Relaxed structures from a DFT study of the reaction CH3* + H* → CH2* + H2(g) (elimination from an adsorbed fragment; the group's H leaves with the other site's H, and its C atom bonds to that site) at an atom of a step's edge and a top atom bonded to it (C-CH3 and Si-H) on otherwise H-covered 4H-SiC(0001) with bilayer steps

They can include metastable forms and reference structures, such as a clean host or a free molecule. Learned potentials proposed many of the starting structures, and made any amorphous part.

A slab (C81H66Si80), relaxed in r2SCAN+rVV10 with the first 96 atoms held:
227
Lattice="12.2996 0 0 0 21.3035 0 0 0 22.5" pbc="T T F"
H 0 1.775 6
H 3.075 1.775 6
H 6.15 1.775 6
H 9.225 1.775 6
H 1.537 4.438 6
H 4.612 4.438 6
H 7.687 4.438 6
H 10.762 4.438 6
H 0 7.101 6
H 3.075 7.101 6
H 6.15 7.101 6
H 9.225 7.101 6
H 1.537 9.764 6
H 4.612 9.764 6
H 7.687 9.764 6
H 10.762 9.764 6
H 0 12.427 6
H 3.075 12.427 6
H 6.15 12.427 6
H 9.225 12.427 6
H 1.537 15.09 6
H 4.612 15.09 6
H 7.687 15.09 6
H 10.762 15.09 6
H 0 17.753 6
H 3.075 17.753 6
H 6.15 17.753 6
H 9.225 17.753 6
H 1.537 20.416 6
H 4.612 20.416 6
H 7.687 20.416 6
H 10.762 20.416 6
C 0 1.775 7.08
C 3.075 1.775 7.08
C 6.15 1.775 7.08
C 9.225 1.775 7.08
C 1.537 4.438 7.08
C 4.612 4.438 7.08
C 7.687 4.438 7.08
C 10.762 4.438 7.08
C 0 7.101 7.08
C 3.075 7.101 7.08
C 6.15 7.101 7.08
C 9.225 7.101 7.08
C 1.537 9.764 7.08
C 4.612 9.764 7.08
C 7.687 9.764 7.08
C 10.762 9.764 7.08
C 0 12.427 7.08
C 3.075 12.427 7.08
C 6.15 12.427 7.08
C 9.225 12.427 7.08
C 1.537 15.09 7.08
C 4.612 15.09 7.08
C 7.687 15.09 7.08
C 10.762 15.09 7.08
C 0 17.753 7.08
C 3.075 17.753 7.08
C 6.15 17.753 7.08
C 9.225 17.753 7.08
C 1.537 20.416 7.08
C 4.612 20.416 7.08
C 7.687 20.416 7.08
C 10.762 20.416 7.08
Si 0 0 7.707
Si 3.075 0 7.707
Si 6.15 0 7.707
Si 9.225 0 7.707
Si 1.537 2.663 7.707
Si 4.612 2.663 7.707
Si 7.687 2.663 7.707
Si 10.762 2.663 7.707
Si 0 5.326 7.707
Si 3.075 5.326 7.707
Si 6.15 5.326 7.707
Si 9.225 5.326 7.707
Si 1.537 7.989 7.707
Si 4.612 7.989 7.707
Si 7.687 7.989 7.707
Si 10.762 7.989 7.707
Si 0 10.652 7.707
Si 3.075 10.652 7.707
Si 6.15 10.652 7.707
Si 9.225 10.652 7.707
Si 1.537 13.315 7.707
Si 4.612 13.315 7.707
Si 7.687 13.315 7.707
Si 10.762 13.315 7.707
Si 0 15.978 7.707
Si 3.075 15.978 7.707
Si 6.15 15.978 7.707
Si 9.225 15.978 7.707
Si 1.537 18.641 7.707
Si 4.612 18.641 7.707
Si 7.687 18.641 7.707
Si 10.762 18.641 7.707
C 0 0.004 9.545
C 3.075 0.003 9.546
C 6.15 0.003 9.546
C 9.225 0.004 9.545
C 1.538 2.646 9.578
C 4.612 2.645 9.577
C 7.687 2.646 9.578
C 10.762 2.647 9.578
C 0 5.295 9.601
C 3.076 5.293 9.598
C 6.149 5.293 9.598
C 9.224 5.295 9.601
C 1.538 7.967 9.603
C 4.612 7.985 9.623
C 7.686 7.967 9.603
C 10.762 7.966 9.603
C 0.001 10.643 9.611
C 9.224 10.643 9.611
C 3.075 10.652 9.622
C 6.15 10.652 9.622
C 1.528 13.328 9.581
C 4.612 13.325 9.592
C 7.697 13.328 9.581
C 10.762 13.32 9.596
C 3.074 15.995 9.6
C 6.151 15.995 9.6
C 9.226 15.996 9.6
C 12.298 15.996 9.6
C 1.537 18.676 9.649
C 4.612 18.675 9.649
C 7.688 18.676 9.649
C 10.762 18.676 9.649
Si 0 1.753 10.172
Si 3.075 1.752 10.171
Si 6.15 1.752 10.171
Si 9.225 1.753 10.172
Si 1.538 4.397 10.228
Si 4.612 4.395 10.227
Si 7.687 4.397 10.228
Si 10.762 4.398 10.23
Si 0 7.064 10.234
Si 3.076 7.062 10.231
Si 6.149 7.062 10.231
Si 9.224 7.064 10.233
Si 1.54 9.743 10.249
Si 7.685 9.743 10.249
Si 10.762 9.743 10.245
Si 0.001 12.429 10.203
Si 3.062 12.446 10.191
Si 6.163 12.446 10.191
Si 9.224 12.429 10.203
Si 1.535 15.102 10.21
Si 4.612 15.103 10.214
Si 7.69 15.102 10.21
Si 10.762 15.101 10.214
Si -0.001 17.772 10.244
Si 3.074 17.771 10.244
Si 6.15 17.771 10.244
Si 9.225 17.772 10.244
Si 4.612 9.771 10.301
Si 1.537 20.494 10.256
Si 4.612 20.494 10.256
Si 7.688 20.494 10.256
Si 10.762 20.494 10.256
H 0.011 12.466 11.696
H 9.214 12.466 11.696
H 3.004 12.552 11.668
H 6.222 12.552 11.668
H 1.535 15.085 11.7
H 4.613 15.092 11.704
H 7.69 15.085 11.7
H 10.762 15.093 11.704
H 0 17.736 11.736
H 3.075 17.736 11.736
H 6.15 17.736 11.736
H 9.225 17.737 11.736
C -0.001 1.58 12.047
C 3.074 1.579 12.047
C 6.15 1.579 12.047
C 9.226 1.58 12.047
C 1.535 4.281 12.115
C 4.612 4.278 12.114
C 7.69 4.281 12.115
C 10.762 4.286 12.117
C 0 6.984 12.121
C 3.071 6.96 12.112
C 6.154 6.96 12.112
C 9.225 6.984 12.121
C 1.544 9.617 12.125
C 7.68 9.617 12.125
C 10.762 9.629 12.121
C 4.612 9.647 12.214
Si 1.537 0.512 12.346
Si 4.612 0.512 12.346
Si 7.688 0.512 12.346
Si 10.762 0.511 12.345
H 10.762 10.642 12.547
H 1.552 10.627 12.558
H 7.674 10.627 12.558
Si 3.074 3.353 12.717
Si 6.151 3.353 12.718
Si 9.226 3.354 12.718
Si 12.298 3.354 12.718
Si 1.533 6.068 12.731
Si 4.612 6.065 12.728
Si 7.692 6.068 12.731
Si 10.762 6.078 12.734
Si 3.071 8.717 12.752
Si 6.154 8.717 12.752
Si 0 8.76 12.752
Si 9.225 8.76 12.752
H 3.737 11.528 13.026
H 5.483 11.531 13.022
C 4.612 10.894 13.156
H 1.536 21.193 13.696
H 4.612 21.194 13.697
H 7.688 21.194 13.697
H 10.763 21.192 13.696
H -0.001 3.343 14.208
H 3.074 3.344 14.208
H 6.151 3.344 14.208
H 9.225 3.344 14.208
H 1.537 6.079 14.223
H 4.613 6.084 14.22
H 7.688 6.08 14.223
H 10.762 6.086 14.225
H 3.054 8.703 14.244
H 6.171 8.703 14.244
H 9.228 8.763 14.242
H 12.297 8.764 14.242
H 4.615 10.56 14.198

A slab (C81H64Si80), relaxed in r2SCAN+rVV10 with the first 96 atoms held:
225
Lattice="12.2996 0 0 0 21.3035 0 0 0 22.5" pbc="T T F"
H 0 1.775 6
H 3.075 1.775 6
H 6.15 1.775 6
H 9.225 1.775 6
H 1.537 4.438 6
H 4.612 4.438 6
H 7.687 4.438 6
H 10.762 4.438 6
H 0 7.101 6
H 3.075 7.101 6
H 6.15 7.101 6
H 9.225 7.101 6
H 1.537 9.764 6
H 4.612 9.764 6
H 7.687 9.764 6
H 10.762 9.764 6
H 0 12.427 6
H 3.075 12.427 6
H 6.15 12.427 6
H 9.225 12.427 6
H 1.537 15.09 6
H 4.612 15.09 6
H 7.687 15.09 6
H 10.762 15.09 6
H 0 17.753 6
H 3.075 17.753 6
H 6.15 17.753 6
H 9.225 17.753 6
H 1.537 20.416 6
H 4.612 20.416 6
H 7.687 20.416 6
H 10.762 20.416 6
C 0 1.775 7.08
C 3.075 1.775 7.08
C 6.15 1.775 7.08
C 9.225 1.775 7.08
C 1.537 4.438 7.08
C 4.612 4.438 7.08
C 7.687 4.438 7.08
C 10.762 4.438 7.08
C 0 7.101 7.08
C 3.075 7.101 7.08
C 6.15 7.101 7.08
C 9.225 7.101 7.08
C 1.537 9.764 7.08
C 4.612 9.764 7.08
C 7.687 9.764 7.08
C 10.762 9.764 7.08
C 0 12.427 7.08
C 3.075 12.427 7.08
C 6.15 12.427 7.08
C 9.225 12.427 7.08
C 1.537 15.09 7.08
C 4.612 15.09 7.08
C 7.687 15.09 7.08
C 10.762 15.09 7.08
C 0 17.753 7.08
C 3.075 17.753 7.08
C 6.15 17.753 7.08
C 9.225 17.753 7.08
C 1.537 20.416 7.08
C 4.612 20.416 7.08
C 7.687 20.416 7.08
C 10.762 20.416 7.08
Si 0 0 7.707
Si 3.075 0 7.707
Si 6.15 0 7.707
Si 9.225 0 7.707
Si 1.537 2.663 7.707
Si 4.612 2.663 7.707
Si 7.687 2.663 7.707
Si 10.762 2.663 7.707
Si 0 5.326 7.707
Si 3.075 5.326 7.707
Si 6.15 5.326 7.707
Si 9.225 5.326 7.707
Si 1.537 7.989 7.707
Si 4.612 7.989 7.707
Si 7.687 7.989 7.707
Si 10.762 7.989 7.707
Si 0 10.652 7.707
Si 3.075 10.652 7.707
Si 6.15 10.652 7.707
Si 9.225 10.652 7.707
Si 1.537 13.315 7.707
Si 4.612 13.315 7.707
Si 7.687 13.315 7.707
Si 10.762 13.315 7.707
Si 0 15.978 7.707
Si 3.075 15.978 7.707
Si 6.15 15.978 7.707
Si 9.225 15.978 7.707
Si 1.537 18.641 7.707
Si 4.612 18.641 7.707
Si 7.687 18.641 7.707
Si 10.762 18.641 7.707
C 0 0.003 9.545
C 3.076 0.004 9.546
C 6.15 0.005 9.546
C 9.224 0.005 9.546
C 1.537 2.645 9.577
C 4.613 2.648 9.579
C 10.762 2.646 9.578
C 7.686 2.65 9.579
C 0 5.293 9.6
C 3.076 5.291 9.595
C 6.148 5.306 9.615
C 9.225 5.293 9.601
C 1.536 7.965 9.599
C 4.608 7.991 9.625
C 7.685 7.963 9.603
C 10.761 7.965 9.603
C 0.001 10.644 9.607
C 9.236 10.648 9.596
C 3.071 10.653 9.601
C 6.157 10.652 9.61
C 1.537 13.324 9.595
C 4.613 13.321 9.596
C 7.691 13.324 9.594
C 10.764 13.322 9.595
C 0 15.996 9.6
C 3.075 15.994 9.6
C 6.151 15.994 9.6
C 9.226 15.995 9.6
C 1.538 18.675 9.649
C 4.613 18.676 9.649
C 7.688 18.676 9.649
C 10.762 18.676 9.649
Si 0 1.752 10.171
Si 3.075 1.753 10.171
Si 6.15 1.754 10.172
Si 9.224 1.754 10.172
Si 1.537 4.395 10.227
Si 4.611 4.399 10.233
Si 7.687 4.4 10.235
Si 10.763 4.396 10.23
Si 0 7.063 10.231
Si 3.074 7.06 10.224
Si 9.224 7.06 10.233
Si 1.541 9.745 10.236
Si 7.702 9.746 10.211
Si 10.766 9.743 10.24
Si 0.002 12.428 10.206
Si 3.073 12.429 10.21
Si 6.154 12.435 10.206
Si 9.227 12.429 10.202
Si 1.537 15.101 10.214
Si 4.613 15.1 10.214
Si 7.689 15.102 10.213
Si 10.763 15.101 10.214
Si 0 17.771 10.244
Si 3.075 17.77 10.244
Si 6.15 17.771 10.244
Si 9.225 17.771 10.244
Si 6.142 7.08 10.255
Si 4.612 9.794 10.29
Si 1.538 20.493 10.256
Si 4.613 20.494 10.256
Si 7.687 20.494 10.256
Si 10.762 20.493 10.255
H 0.001 12.459 11.698
H 3.076 12.457 11.701
H 6.16 12.476 11.697
H 9.226 12.455 11.694
H 1.537 15.095 11.705
H 4.613 15.095 11.705
H 7.689 15.094 11.704
H 10.763 15.094 11.704
H 0 17.737 11.736
H 3.075 17.736 11.736
H 6.151 17.736 11.736
H 9.225 17.736 11.736
C -0.001 1.577 12.047
C 3.075 1.58 12.047
C 6.15 1.582 12.048
C 9.225 1.579 12.047
C 1.533 4.276 12.114
C 4.613 4.286 12.121
C 7.69 4.284 12.123
C 10.763 4.283 12.117
C 3.06 6.949 12.099
C 9.228 6.977 12.122
C 12.298 6.982 12.118
C 1.535 9.616 12.107
C 4.575 9.621 12.134
C 7.731 9.628 12.062
C 10.767 9.628 12.117
C 6.158 6.979 12.196
Si 1.538 0.511 12.345
Si 4.613 0.513 12.346
Si 7.687 0.512 12.346
Si 10.761 0.509 12.345
H 1.57 10.622 12.547
H 7.739 10.632 12.502
H 10.764 10.639 12.546
Si 6.168 8.804 12.634
Si 12.298 3.349 12.718
Si 3.073 3.353 12.719
Si 6.15 3.355 12.722
Si 9.228 3.352 12.72
Si 1.528 6.063 12.726
Si 10.766 6.074 12.733
Si 3.057 8.713 12.708
Si 0.002 8.759 12.745
Si 9.235 8.753 12.733
Si 4.592 6.069 12.751
Si 7.707 6.064 12.764
H 5.751 11.119 13.43
C 5.226 10.166 13.466
H 1.539 21.195 13.697
H 4.612 21.196 13.697
H 7.687 21.196 13.698
H 10.761 21.191 13.696
H -0.001 3.34 14.208
H 3.071 3.343 14.209
H 6.15 3.344 14.213
H 9.228 3.339 14.211
H 1.535 6.078 14.218
H 4.551 6.069 14.242
H 10.767 6.085 14.224
H 3.043 8.674 14.198
H 0.003 8.765 14.235
H 9.197 8.771 14.225
H 7.745 6.056 14.255
H 4.596 10.077 14.34
